Relaxed point defects in La3Ir2B2N3 (I4/mmm)

Each is one defect in a periodic cell, named by the atoms that it adds and removes. Nearby atoms may have rearranged, and its site needn't be the most stable one. Unless it was free, the lattice is the bulk crystal's, which may come from another functional.

One N vacancy (B18Ir18La27N26, net moment 0.8 μB), relaxed in PBEsol:
89
Lattice="11.4384 0 0 -5.7192 -5.7192 10.1647 0 -22.8769 20.3294" pbc="T T T"
La 0 0 0
La 3.827 0 0
La 7.611 0 0
La 5.719 -1.908 2.549
La 1.901 -1.901 2.575
La 9.538 -1.901 2.575
B 0 -3.821 3.961
B 3.809 -3.809 3.963
B 7.63 -3.809 3.963
Ir 0 -5.719 5.082
Ir -1.905 -3.814 5.082
Ir 1.905 -3.814 5.082
Ir 5.719 -3.809 5.08
B 1.898 -5.719 6.204
B 5.719 -5.719 6.201
B 9.541 -5.719 6.204
La 0 -7.627 7.616
La 3.818 -7.62 7.59
La 7.62 -7.62 7.59
N -1.907 -5.719 7.687
N 1.907 -5.719 7.687
N 5.719 -5.719 7.691
N 3.813 -11.438 10.165
N 7.625 -11.438 10.165
La 5.719 -9.546 10.165
La -2.017 -9.421 10.165
La 2.017 -9.421 10.165
N -3.759 -7.68 10.165
N 3.759 -7.68 10.165
N 0 -7.625 10.165
N 1.902 -13.34 12.638
N 5.719 -13.345 12.642
N 9.536 -13.34 12.638
N -1.902 -9.536 12.638
N 1.902 -9.536 12.638
N 5.719 -9.532 12.642
La 3.811 -11.438 12.714
La 7.627 -11.438 12.714
La 0 -11.438 12.839
B -1.911 -13.349 14.128
B 1.911 -13.349 14.128
B 5.719 -13.336 14.126
Ir 0 -17.158 15.247
Ir 3.809 -17.158 15.249
Ir 7.629 -17.158 15.249
Ir -1.905 -15.253 15.247
Ir 1.905 -15.253 15.247
Ir 5.719 -15.248 15.249
Ir -3.814 -13.343 15.247
Ir 0 -13.348 15.245
Ir 3.814 -13.343 15.247
Ir -1.91 -11.438 15.245
Ir 1.91 -11.438 15.245
B 0 -15.26 16.369
B 3.809 -15.247 16.367
B 7.63 -15.247 16.367
La 5.719 -17.158 17.655
La -1.908 -17.158 17.781
La 1.908 -17.158 17.781
N 0 -19.065 17.852
N 3.817 -19.06 17.856
N 7.621 -19.06 17.856
N -3.817 -15.256 17.856
N 0 -15.251 17.852
N 3.817 -15.256 17.856
N 5.719 -20.971 20.329
N -1.96 -20.917 20.329
N 1.96 -20.917 20.329
La -3.702 -19.175 20.329
La 3.702 -19.175 20.329
La 0 -19.05 20.329
N 0 -22.877 22.803
N 3.812 -22.877 22.807
N 7.626 -22.877 22.807
La -1.901 -20.976 22.905
La 1.901 -20.976 22.905
La 5.719 -20.969 22.878
B -3.821 -22.877 24.29
B 0 -22.877 24.294
B 3.821 -22.877 24.29
Ir -3.814 -24.782 25.412
Ir 0 -24.787 25.414
Ir 3.814 -24.782 25.412
B -1.911 -24.787 26.531
B 1.911 -24.787 26.531
B 5.719 -24.775 26.533
La -3.818 -26.695 27.919
La 0 -26.688 27.945
La 3.818 -26.695 27.919
